Relaxed structures from a DFT study of the reaction P2(g) → P2* (adsorption of a growth species) on clean Si(001)-2×1, with its top layer of As

They can include metastable forms and reference structures, such as a clean host or a free molecule. Learned potentials proposed many of the starting structures, and made any amorphous part.

A slab (As16H32P2Si96), relaxed in r2SCAN+rVV10 with the first 64 atoms held:
146
Lattice="15.3748 0 0 0 15.3748 0 0 0 25" pbc="T T F"
H 1.922 0.789 6
H 5.766 0.789 6
H 9.609 0.789 6
H 13.453 0.789 6
H 1.922 3.055 6
H 5.766 3.055 6
H 9.609 3.055 6
H 13.453 3.055 6
H 1.922 4.633 6
H 5.766 4.633 6
H 9.609 4.633 6
H 13.453 4.633 6
H 1.922 6.899 6
H 5.766 6.899 6
H 9.609 6.899 6
H 13.453 6.899 6
H 1.922 8.476 6
H 5.766 8.476 6
H 9.609 8.476 6
H 13.453 8.476 6
H 1.922 10.742 6
H 5.766 10.742 6
H 9.609 10.742 6
H 13.453 10.742 6
H 1.922 12.32 6
H 5.766 12.32 6
H 9.609 12.32 6
H 13.453 12.32 6
H 1.922 14.586 6
H 5.766 14.586 6
H 9.609 14.586 6
H 13.453 14.586 6
Si 1.922 1.922 6.968
Si 5.766 1.922 6.968
Si 9.609 1.922 6.968
Si 13.453 1.922 6.968
Si 1.922 5.766 6.968
Si 5.766 5.766 6.968
Si 9.609 5.766 6.968
Si 13.453 5.766 6.968
Si 1.922 9.609 6.968
Si 5.766 9.609 6.968
Si 9.609 9.609 6.968
Si 13.453 9.609 6.968
Si 1.922 13.453 6.968
Si 5.766 13.453 6.968
Si 9.609 13.453 6.968
Si 13.453 13.453 6.968
Si 0 1.922 8.327
Si 3.844 1.922 8.327
Si 7.687 1.922 8.327
Si 11.531 1.922 8.327
Si 0 5.766 8.327
Si 3.844 5.766 8.327
Si 7.687 5.766 8.327
Si 11.531 5.766 8.327
Si 0 9.609 8.327
Si 3.844 9.609 8.327
Si 7.687 9.609 8.327
Si 11.531 9.609 8.327
Si 0 13.453 8.327
Si 3.844 13.453 8.327
Si 7.687 13.453 8.327
Si 11.531 13.453 8.327
Si 3.885 0 9.683
Si 7.646 0 9.682
Si 11.575 0 9.685
Si 15.332 0 9.685
Si 3.885 3.843 9.683
Si 7.646 3.843 9.683
Si 11.574 3.844 9.685
Si 15.331 3.844 9.685
Si 3.884 7.687 9.682
Si 7.648 7.687 9.682
Si 11.576 7.687 9.685
Si 15.331 7.687 9.684
Si 3.883 11.532 9.682
Si 7.647 11.532 9.683
Si 11.574 11.531 9.685
Si 15.33 11.531 9.685
Si 1.921 -0.001 10.936
Si 9.61 -0.001 10.935
Si 1.921 3.845 10.935
Si 9.61 3.845 10.936
Si 1.92 7.689 10.937
Si 9.612 7.689 10.936
Si 1.919 11.53 10.937
Si 9.611 11.53 10.937
Si 5.767 0.003 11.145
Si 5.765 3.841 11.145
Si 5.766 7.684 11.141
Si 5.765 11.534 11.141
Si 13.454 -0.001 11.154
Si 13.452 3.845 11.154
Si 13.454 7.69 11.154
Si 13.452 11.529 11.154
Si 1.922 1.922 12.231
Si 9.61 1.922 12.231
Si 1.922 5.767 12.234
Si 9.61 5.768 12.234
Si 1.918 9.61 12.237
Si 9.613 9.609 12.237
Si 1.922 13.451 12.234
Si 9.609 13.452 12.234
Si 5.765 9.609 12.545
Si 5.766 1.922 12.565
Si 13.453 1.922 12.57
Si 5.766 5.761 12.557
Si 13.453 5.767 12.572
Si 13.453 9.609 12.575
Si 5.766 13.457 12.556
Si 13.454 13.451 12.572
Si 0.171 1.923 13.747
Si 3.675 1.92 13.744
Si 7.856 1.923 13.744
Si 11.36 1.921 13.748
Si 3.682 5.763 13.74
Si 7.85 5.764 13.74
Si 3.688 9.609 13.727
Si 7.843 9.609 13.727
Si 3.682 13.455 13.739
Si 7.849 13.456 13.74
Si 0.171 5.761 13.751
Si 11.361 5.763 13.751
Si 0.168 9.609 13.758
Si 11.362 9.609 13.758
Si 0.171 13.456 13.751
Si 11.361 13.458 13.751
As 0.649 0.002 15.177
As 3.204 -0.001 15.17
As 8.326 0.001 15.172
As 10.88 0.002 15.176
As 0.65 3.841 15.176
As 3.205 3.844 15.172
As 8.327 3.845 15.17
As 10.882 3.842 15.176
As 0.672 7.685 15.178
As 3.231 7.69 15.16
As 8.297 7.69 15.162
As 10.86 7.686 15.178
As 0.673 11.533 15.178
As 3.235 11.529 15.161
As 8.298 11.528 15.16
As 10.857 11.533 15.177
P 13.453 8.668 16.936
P 13.45 10.579 16.912

A slab (As16H32P2Si96), relaxed in r2SCAN+rVV10 with the first 64 atoms held:
146
Lattice="15.3748 0 0 0 15.3748 0 0 0 25" pbc="T T F"
H 1.922 0.789 6
H 5.766 0.789 6
H 9.609 0.789 6
H 13.453 0.789 6
H 1.922 3.055 6
H 5.766 3.055 6
H 9.609 3.055 6
H 13.453 3.055 6
H 1.922 4.633 6
H 5.766 4.633 6
H 9.609 4.633 6
H 13.453 4.633 6
H 1.922 6.899 6
H 5.766 6.899 6
H 9.609 6.899 6
H 13.453 6.899 6
H 1.922 8.476 6
H 5.766 8.476 6
H 9.609 8.476 6
H 13.453 8.476 6
H 1.922 10.742 6
H 5.766 10.742 6
H 9.609 10.742 6
H 13.453 10.742 6
H 1.922 12.32 6
H 5.766 12.32 6
H 9.609 12.32 6
H 13.453 12.32 6
H 1.922 14.586 6
H 5.766 14.586 6
H 9.609 14.586 6
H 13.453 14.586 6
Si 1.922 1.922 6.968
Si 5.766 1.922 6.968
Si 9.609 1.922 6.968
Si 13.453 1.922 6.968
Si 1.922 5.766 6.968
Si 5.766 5.766 6.968
Si 9.609 5.766 6.968
Si 13.453 5.766 6.968
Si 1.922 9.609 6.968
Si 5.766 9.609 6.968
Si 9.609 9.609 6.968
Si 13.453 9.609 6.968
Si 1.922 13.453 6.968
Si 5.766 13.453 6.968
Si 9.609 13.453 6.968
Si 13.453 13.453 6.968
Si 0 1.922 8.327
Si 3.844 1.922 8.327
Si 7.687 1.922 8.327
Si 11.531 1.922 8.327
Si 0 5.766 8.327
Si 3.844 5.766 8.327
Si 7.687 5.766 8.327
Si 11.531 5.766 8.327
Si 0 9.609 8.327
Si 3.844 9.609 8.327
Si 7.687 9.609 8.327
Si 11.531 9.609 8.327
Si 0 13.453 8.327
Si 3.844 13.453 8.327
Si 7.687 13.453 8.327
Si 11.531 13.453 8.327
Si 3.886 0 9.682
Si 7.646 0 9.683
Si 11.575 0 9.684
Si 15.332 0 9.684
Si 3.879 3.842 9.68
Si 7.641 3.843 9.68
Si 11.572 3.844 9.684
Si 15.33 3.844 9.684
Si 3.883 7.687 9.684
Si 7.649 7.688 9.687
Si 11.573 7.687 9.685
Si 15.332 7.687 9.685
Si 3.887 11.532 9.681
Si 7.654 11.529 9.688
Si 11.574 11.531 9.684
Si 15.338 11.534 9.68
Si 1.922 0.002 10.934
Si 1.917 3.848 10.937
Si 9.605 3.84 10.932
Si 1.92 7.692 10.938
Si 9.614 7.69 10.945
Si 1.925 11.532 10.935
Si 9.618 11.516 10.95
Si 9.61 15.369 10.935
Si 5.766 -0.001 11.147
Si 5.758 3.836 11.139
Si 5.764 7.687 11.146
Si 5.767 11.534 11.141
Si 13.459 11.536 11.139
Si 13.454 -0.001 11.153
Si 13.45 3.844 11.152
Si 13.451 7.693 11.152
Si 1.919 1.924 12.231
Si 9.606 1.918 12.229
Si 1.913 5.771 12.237
Si 9.596 5.762 12.232
Si 1.92 9.614 12.236
Si 9.613 13.447 12.234
Si 1.925 13.455 12.229
Si 9.634 9.598 12.268
Si 5.748 5.753 12.548
Si 5.761 1.92 12.562
Si 13.452 1.922 12.57
Si 13.451 5.767 12.568
Si 5.762 9.616 12.553
Si 13.469 9.623 12.556
Si 5.767 13.454 12.561
Si 13.458 13.451 12.569
Si 0.169 1.922 13.748
Si 3.672 1.923 13.744
Si 7.851 1.916 13.741
Si 11.357 1.914 13.746
Si 11.357 5.716 13.739
Si 3.672 5.766 13.742
Si 7.825 5.751 13.729
Si 3.682 9.612 13.736
Si 7.842 9.608 13.737
Si 7.855 13.449 13.743
Si 0.176 13.452 13.747
Si 3.68 13.456 13.74
Si 0.16 5.76 13.754
Si 0.166 9.623 13.753
Si 11.413 9.658 13.779
Si 11.364 13.455 13.751
As 10.801 7.685 15.103
As 0.647 0 15.174
As 3.202 0.001 15.17
As 10.882 -0.001 15.175
As 0.645 3.842 15.179
As 3.201 3.846 15.172
As 8.313 3.838 15.166
As 10.87 3.826 15.185
As 0.656 7.697 15.169
As 3.231 7.692 15.164
As 8.221 7.667 15.157
As 0.663 11.538 15.182
As 3.216 11.536 15.165
As 8.32 11.527 15.17
As 10.882 11.551 15.207
As 8.326 15.371 15.171
P 13.65 9.051 16.527
P 12.316 7.807 17.205

A slab (As16H32P2Si96), relaxed in r2SCAN+rVV10 with the first 64 atoms held:
146
Lattice="15.3748 0 0 0 15.3748 0 0 0 25" pbc="T T F"
H 1.922 0.789 6
H 5.766 0.789 6
H 9.609 0.789 6
H 13.453 0.789 6
H 1.922 3.055 6
H 5.766 3.055 6
H 9.609 3.055 6
H 13.453 3.055 6
H 1.922 4.633 6
H 5.766 4.633 6
H 9.609 4.633 6
H 13.453 4.633 6
H 1.922 6.899 6
H 5.766 6.899 6
H 9.609 6.899 6
H 13.453 6.899 6
H 1.922 8.476 6
H 5.766 8.476 6
H 9.609 8.476 6
H 13.453 8.476 6
H 1.922 10.742 6
H 5.766 10.742 6
H 9.609 10.742 6
H 13.453 10.742 6
H 1.922 12.32 6
H 5.766 12.32 6
H 9.609 12.32 6
H 13.453 12.32 6
H 1.922 14.586 6
H 5.766 14.586 6
H 9.609 14.586 6
H 13.453 14.586 6
Si 1.922 1.922 6.968
Si 5.766 1.922 6.968
Si 9.609 1.922 6.968
Si 13.453 1.922 6.968
Si 1.922 5.766 6.968
Si 5.766 5.766 6.968
Si 9.609 5.766 6.968
Si 13.453 5.766 6.968
Si 1.922 9.609 6.968
Si 5.766 9.609 6.968
Si 9.609 9.609 6.968
Si 13.453 9.609 6.968
Si 1.922 13.453 6.968
Si 5.766 13.453 6.968
Si 9.609 13.453 6.968
Si 13.453 13.453 6.968
Si 0 1.922 8.327
Si 3.844 1.922 8.327
Si 7.687 1.922 8.327
Si 11.531 1.922 8.327
Si 0 5.766 8.327
Si 3.844 5.766 8.327
Si 7.687 5.766 8.327
Si 11.531 5.766 8.327
Si 0 9.609 8.327
Si 3.844 9.609 8.327
Si 7.687 9.609 8.327
Si 11.531 9.609 8.327
Si 0 13.453 8.327
Si 3.844 13.453 8.327
Si 7.687 13.453 8.327
Si 11.531 13.453 8.327
Si 3.887 0 9.684
Si 7.644 0 9.685
Si 11.574 0 9.683
Si 15.332 0 9.683
Si 3.888 3.844 9.685
Si 7.643 3.844 9.684
Si 11.571 3.843 9.682
Si 15.335 3.843 9.682
Si 3.887 7.688 9.685
Si 7.644 7.688 9.685
Si 11.571 7.688 9.683
Si 15.335 7.688 9.683
Si 3.888 11.531 9.685
Si 7.643 11.531 9.685
Si 11.572 11.532 9.682
Si 15.334 11.532 9.682
Si 1.922 0 10.934
Si 9.609 0 10.934
Si 1.924 3.845 10.936
Si 9.607 3.845 10.936
Si 1.924 7.685 10.938
Si 9.607 7.686 10.937
Si 1.923 11.529 10.936
Si 9.608 11.529 10.936
Si 13.453 -0.001 11.148
Si 13.453 3.839 11.14
Si 13.453 7.689 11.143
Si 13.453 11.537 11.142
Si 5.765 0 11.153
Si 5.766 3.847 11.154
Si 5.765 7.686 11.155
Si 5.766 11.529 11.156
Si 1.921 1.922 12.231
Si 9.609 1.923 12.232
Si 1.926 5.764 12.238
Si 9.606 5.765 12.237
Si 1.923 9.607 12.236
Si 9.609 9.607 12.236
Si 1.922 13.452 12.23
Si 9.609 13.453 12.23
Si 13.453 5.761 12.545
Si 5.765 1.922 12.569
Si 13.452 1.92 12.562
Si 5.766 5.767 12.576
Si 5.766 9.607 12.575
Si 13.453 9.618 12.551
Si 5.765 13.452 12.571
Si 13.453 13.454 12.565
Si 0.166 1.921 13.741
Si 3.672 1.919 13.747
Si 7.857 1.919 13.747
Si 11.364 1.922 13.742
Si 0.156 5.763 13.728
Si 11.376 5.763 13.727
Si 0.159 9.613 13.736
Si 11.373 9.613 13.736
Si 0.17 13.453 13.743
Si 3.671 13.453 13.747
Si 7.86 13.453 13.747
Si 11.361 13.453 13.743
Si 3.675 5.762 13.76
Si 7.857 5.765 13.759
Si 3.673 9.614 13.755
Si 7.859 9.614 13.754
As 0.639 0 15.17
As 3.197 -0.001 15.174
As 8.334 0 15.174
As 10.891 0 15.171
As 0.623 3.846 15.165
As 3.183 3.839 15.178
As 8.346 3.84 15.175
As 10.905 3.847 15.164
As 0.59 7.685 15.155
As 3.156 7.689 15.178
As 8.374 7.691 15.181
As 10.943 7.686 15.153
As 0.635 11.531 15.17
As 3.194 11.534 15.178
As 8.337 11.535 15.178
As 10.896 11.53 15.17
P 5.76 6.926 16.626
P 5.772 5.079 17.125

A slab (As16H32P2Si96), relaxed in r2SCAN+rVV10 with the first 64 atoms held:
146
Lattice="15.3748 0 0 0 15.3748 0 0 0 25" pbc="T T F"
H 1.922 0.789 6
H 5.766 0.789 6
H 9.609 0.789 6
H 13.453 0.789 6
H 1.922 3.055 6
H 5.766 3.055 6
H 9.609 3.055 6
H 13.453 3.055 6
H 1.922 4.633 6
H 5.766 4.633 6
H 9.609 4.633 6
H 13.453 4.633 6
H 1.922 6.899 6
H 5.766 6.899 6
H 9.609 6.899 6
H 13.453 6.899 6
H 1.922 8.476 6
H 5.766 8.476 6
H 9.609 8.476 6
H 13.453 8.476 6
H 1.922 10.742 6
H 5.766 10.742 6
H 9.609 10.742 6
H 13.453 10.742 6
H 1.922 12.32 6
H 5.766 12.32 6
H 9.609 12.32 6
H 13.453 12.32 6
H 1.922 14.586 6
H 5.766 14.586 6
H 9.609 14.586 6
H 13.453 14.586 6
Si 1.922 1.922 6.968
Si 5.766 1.922 6.968
Si 9.609 1.922 6.968
Si 13.453 1.922 6.968
Si 1.922 5.766 6.968
Si 5.766 5.766 6.968
Si 9.609 5.766 6.968
Si 13.453 5.766 6.968
Si 1.922 9.609 6.968
Si 5.766 9.609 6.968
Si 9.609 9.609 6.968
Si 13.453 9.609 6.968
Si 1.922 13.453 6.968
Si 5.766 13.453 6.968
Si 9.609 13.453 6.968
Si 13.453 13.453 6.968
Si 0 1.922 8.327
Si 3.844 1.922 8.327
Si 7.687 1.922 8.327
Si 11.531 1.922 8.327
Si 0 5.766 8.327
Si 3.844 5.766 8.327
Si 7.687 5.766 8.327
Si 11.531 5.766 8.327
Si 0 9.609 8.327
Si 3.844 9.609 8.327
Si 7.687 9.609 8.327
Si 11.531 9.609 8.327
Si 0 13.453 8.327
Si 3.844 13.453 8.327
Si 7.687 13.453 8.327
Si 11.531 13.453 8.327
Si 3.884 0.001 9.682
Si 7.646 0.001 9.682
Si 11.575 0 9.685
Si 15.331 0 9.685
Si 3.886 3.843 9.683
Si 7.645 3.843 9.683
Si 11.575 3.844 9.685
Si 15.331 3.844 9.684
Si 3.884 7.687 9.682
Si 7.648 7.687 9.682
Si 11.575 7.687 9.685
Si 15.331 7.687 9.685
Si 3.884 11.531 9.683
Si 7.647 11.531 9.683
Si 11.575 11.531 9.685
Si 15.331 11.531 9.685
Si 9.61 -0.001 10.935
Si 1.922 3.843 10.934
Si 9.61 3.844 10.935
Si 1.92 7.689 10.936
Si 9.612 7.689 10.936
Si 1.919 11.529 10.937
Si 9.611 11.53 10.937
Si 1.92 15.372 10.936
Si 5.765 0.005 11.143
Si 5.766 3.842 11.148
Si 5.766 7.683 11.14
Si 5.765 11.533 11.142
Si 13.453 3.844 11.154
Si 13.453 7.691 11.154
Si 13.453 11.53 11.155
Si 13.453 15.373 11.155
Si 1.922 1.921 12.23
Si 9.609 1.922 12.23
Si 1.923 5.766 12.231
Si 9.61 5.767 12.233
Si 1.918 9.608 12.237
Si 9.612 9.609 12.237
Si 1.921 13.45 12.236
Si 9.609 13.451 12.234
Si 5.765 9.605 12.545
Si 5.766 1.922 12.565
Si 13.453 1.921 12.571
Si 5.766 5.764 12.561
Si 13.454 5.767 12.57
Si 13.453 9.61 12.576
Si 5.765 13.46 12.552
Si 13.452 13.451 12.575
Si 0.172 1.922 13.747
Si 3.674 1.921 13.743
Si 7.857 1.922 13.743
Si 11.359 1.922 13.747
Si 0.172 5.763 13.747
Si 3.678 5.764 13.741
Si 7.854 5.766 13.743
Si 11.361 5.763 13.748
Si 3.688 9.607 13.728
Si 7.843 9.608 13.727
Si 3.684 13.456 13.737
Si 7.846 13.457 13.736
Si 0.169 9.607 13.758
Si 11.362 9.609 13.759
Si 0.17 13.457 13.754
Si 11.358 13.457 13.753
As 0.649 0.003 15.177
As 3.207 -0.001 15.17
As 8.323 0 15.17
As 10.881 0.003 15.177
As 0.647 3.843 15.174
As 3.205 3.843 15.171
As 8.327 3.845 15.171
As 10.885 3.843 15.175
As 0.663 7.683 15.176
As 3.222 7.689 15.164
As 8.31 7.692 15.164
As 10.871 7.684 15.176
As 0.684 11.531 15.178
As 3.25 11.528 15.157
As 8.28 11.53 15.155
As 10.845 11.534 15.179
P 13.461 10.729 16.696
P 13.441 8.86 17.096

A slab (As16H32P2Si96), relaxed in r2SCAN+rVV10 with the first 64 atoms held:
146
Lattice="15.3748 0 0 0 15.3748 0 0 0 25" pbc="T T F"
H 1.922 0.789 6
H 5.766 0.789 6
H 9.609 0.789 6
H 13.453 0.789 6
H 1.922 3.055 6
H 5.766 3.055 6
H 9.609 3.055 6
H 13.453 3.055 6
H 1.922 4.633 6
H 5.766 4.633 6
H 9.609 4.633 6
H 13.453 4.633 6
H 1.922 6.899 6
H 5.766 6.899 6
H 9.609 6.899 6
H 13.453 6.899 6
H 1.922 8.476 6
H 5.766 8.476 6
H 9.609 8.476 6
H 13.453 8.476 6
H 1.922 10.742 6
H 5.766 10.742 6
H 9.609 10.742 6
H 13.453 10.742 6
H 1.922 12.32 6
H 5.766 12.32 6
H 9.609 12.32 6
H 13.453 12.32 6
H 1.922 14.586 6
H 5.766 14.586 6
H 9.609 14.586 6
H 13.453 14.586 6
Si 1.922 1.922 6.968
Si 5.766 1.922 6.968
Si 9.609 1.922 6.968
Si 13.453 1.922 6.968
Si 1.922 5.766 6.968
Si 5.766 5.766 6.968
Si 9.609 5.766 6.968
Si 13.453 5.766 6.968
Si 1.922 9.609 6.968
Si 5.766 9.609 6.968
Si 9.609 9.609 6.968
Si 13.453 9.609 6.968
Si 1.922 13.453 6.968
Si 5.766 13.453 6.968
Si 9.609 13.453 6.968
Si 13.453 13.453 6.968
Si 0 1.922 8.327
Si 3.844 1.922 8.327
Si 7.687 1.922 8.327
Si 11.531 1.922 8.327
Si 0 5.766 8.327
Si 3.844 5.766 8.327
Si 7.687 5.766 8.327
Si 11.531 5.766 8.327
Si 0 9.609 8.327
Si 3.844 9.609 8.327
Si 7.687 9.609 8.327
Si 11.531 9.609 8.327
Si 0 13.453 8.327
Si 3.844 13.453 8.327
Si 7.687 13.453 8.327
Si 11.531 13.453 8.327
Si 3.886 0 9.684
Si 7.643 0.001 9.682
Si 11.576 0.001 9.681
Si 15.332 0 9.684
Si 3.886 3.844 9.684
Si 7.643 3.843 9.681
Si 11.576 3.843 9.682
Si 15.332 3.844 9.684
Si 3.887 7.688 9.685
Si 7.645 7.688 9.685
Si 11.573 7.688 9.684
Si 15.332 7.688 9.685
Si 3.887 11.531 9.684
Si 7.645 11.531 9.684
Si 11.574 11.531 9.684
Si 15.332 11.531 9.684
Si 1.922 0 10.935
Si 9.609 0.003 10.926
Si 1.922 3.844 10.934
Si 9.609 3.841 10.926
Si 1.922 7.688 10.935
Si 9.609 7.689 10.936
Si 1.922 11.531 10.935
Si 9.609 11.53 10.936
Si 5.765 0 11.151
Si 13.453 0 11.151
Si 5.766 3.844 11.15
Si 13.453 3.844 11.15
Si 5.766 7.688 11.152
Si 13.452 7.688 11.152
Si 5.767 11.53 11.152
Si 13.452 11.53 11.152
Si 1.922 1.922 12.231
Si 9.61 1.922 12.226
Si 1.922 5.765 12.232
Si 9.609 5.761 12.222
Si 1.922 9.61 12.232
Si 9.61 9.609 12.238
Si 1.922 13.453 12.232
Si 9.609 13.458 12.222
Si 5.766 1.922 12.566
Si 13.454 1.922 12.566
Si 5.766 5.765 12.567
Si 13.452 5.765 12.568
Si 5.767 9.609 12.571
Si 13.452 9.609 12.571
Si 5.767 13.452 12.568
Si 13.452 13.453 12.567
Si 0.17 1.922 13.746
Si 3.675 1.922 13.746
Si 7.858 1.921 13.742
Si 11.361 1.922 13.742
Si 0.169 5.766 13.746
Si 3.674 5.764 13.747
Si 7.861 5.761 13.739
Si 11.357 5.76 13.741
Si 0.17 9.609 13.747
Si 3.674 9.61 13.747
Si 0.17 13.454 13.746
Si 3.675 13.452 13.746
Si 7.862 13.458 13.74
Si 11.357 13.456 13.739
Si 7.858 9.609 13.755
Si 11.36 9.61 13.755
As 0.645 0.001 15.172
As 3.201 0 15.173
As 8.334 0.001 15.17
As 10.887 0.001 15.17
As 0.643 3.844 15.174
As 3.199 3.843 15.172
As 8.331 3.843 15.171
As 10.885 3.842 15.17
As 0.644 7.687 15.172
As 3.199 7.687 15.175
As 8.334 7.679 15.173
As 10.885 7.679 15.174
As 0.644 11.532 15.176
As 3.2 11.531 15.173
As 8.333 11.539 15.175
As 10.884 11.54 15.173
P 8.651 9.636 18.127
P 10.55 9.581 18.12

A slab (As16H32P2Si96), relaxed in r2SCAN+rVV10 with the first 64 atoms held:
146
Lattice="15.3748 0 0 0 15.3748 0 0 0 25" pbc="T T F"
H 1.922 0.789 6
H 5.766 0.789 6
H 9.609 0.789 6
H 13.453 0.789 6
H 1.922 3.055 6
H 5.766 3.055 6
H 9.609 3.055 6
H 13.453 3.055 6
H 1.922 4.633 6
H 5.766 4.633 6
H 9.609 4.633 6
H 13.453 4.633 6
H 1.922 6.899 6
H 5.766 6.899 6
H 9.609 6.899 6
H 13.453 6.899 6
H 1.922 8.476 6
H 5.766 8.476 6
H 9.609 8.476 6
H 13.453 8.476 6
H 1.922 10.742 6
H 5.766 10.742 6
H 9.609 10.742 6
H 13.453 10.742 6
H 1.922 12.32 6
H 5.766 12.32 6
H 9.609 12.32 6
H 13.453 12.32 6
H 1.922 14.586 6
H 5.766 14.586 6
H 9.609 14.586 6
H 13.453 14.586 6
Si 1.922 1.922 6.968
Si 5.766 1.922 6.968
Si 9.609 1.922 6.968
Si 13.453 1.922 6.968
Si 1.922 5.766 6.968
Si 5.766 5.766 6.968
Si 9.609 5.766 6.968
Si 13.453 5.766 6.968
Si 1.922 9.609 6.968
Si 5.766 9.609 6.968
Si 9.609 9.609 6.968
Si 13.453 9.609 6.968
Si 1.922 13.453 6.968
Si 5.766 13.453 6.968
Si 9.609 13.453 6.968
Si 13.453 13.453 6.968
Si 0 1.922 8.327
Si 3.844 1.922 8.327
Si 7.687 1.922 8.327
Si 11.531 1.922 8.327
Si 0 5.766 8.327
Si 3.844 5.766 8.327
Si 7.687 5.766 8.327
Si 11.531 5.766 8.327
Si 0 9.609 8.327
Si 3.844 9.609 8.327
Si 7.687 9.609 8.327
Si 11.531 9.609 8.327
Si 0 13.453 8.327
Si 3.844 13.453 8.327
Si 7.687 13.453 8.327
Si 11.531 13.453 8.327
Si 3.875 0.009 9.665
Si 15.34 0.006 9.67
Si 3.886 3.844 9.675
Si 7.647 3.844 9.675
Si 11.6 3.844 9.662
Si 15.342 3.844 9.678
Si 3.875 7.679 9.665
Si 7.67 7.696 9.701
Si 11.557 7.696 9.696
Si 15.34 7.681 9.67
Si 3.888 11.531 9.69
Si 7.647 11.531 9.701
Si 11.537 11.531 9.715
Si 15.326 11.531 9.679
Si 7.67 15.366 9.701
Si 11.557 15.366 9.697
Si 1.921 0.004 10.928
Si 1.928 3.844 10.93
Si 9.635 3.844 10.886
Si 1.921 7.683 10.928
Si 1.916 11.531 10.928
Si 9.619 7.754 11.013
Si 9.574 11.531 11.02
Si 9.619 15.307 11.013
Si 5.747 0.028 11.106
Si 13.466 0.021 11.118
Si 5.761 3.844 11.132
Si 13.469 3.844 11.138
Si 5.747 7.66 11.106
Si 13.466 7.666 11.118
Si 13.448 11.531 11.143
Si 5.765 11.531 11.167
Si 1.932 1.923 12.227
Si 9.645 1.931 12.189
Si 1.931 5.764 12.227
Si 9.645 5.756 12.189
Si 1.907 9.607 12.22
Si 1.908 13.455 12.22
Si 9.565 9.669 12.425
Si 9.566 13.393 12.426
Si 5.767 1.932 12.547
Si 5.767 5.755 12.547
Si 5.688 9.549 12.521
Si 13.49 9.574 12.516
Si 5.689 13.513 12.521
Si 13.49 13.488 12.516
Si 13.471 1.929 12.552
Si 13.472 5.758 12.552
Si 0.18 1.926 13.738
Si 3.682 1.923 13.741
Si 11.383 1.94 13.722
Si 7.884 2.011 13.678
Si 7.884 5.676 13.678
Si 11.383 5.747 13.722
Si 0.18 5.762 13.738
Si 3.682 5.764 13.741
Si 0.167 9.601 13.734
Si 3.643 9.599 13.737
Si 0.167 13.461 13.734
Si 3.643 13.463 13.737
Si 7.663 9.356 13.815
Si 11.499 9.595 13.804
Si 11.499 13.467 13.804
Si 7.663 13.706 13.815
As 9.39 11.531 14.862
As 8.34 3.844 15.144
As 0.637 0.004 15.166
As 3.195 0.003 15.17
As 10.923 0.054 15.173
As 8.369 0.213 15.154
As 0.651 3.844 15.169
As 3.208 3.844 15.169
As 10.901 3.844 15.161
As 8.37 7.475 15.154
As 10.924 7.634 15.172
As 0.637 7.684 15.166
As 3.194 7.684 15.17
As 0.624 11.531 15.156
As 3.194 11.531 15.157
As 11.81 11.531 15.334
P 7.604 10.414 15.835
P 7.604 12.648 15.835
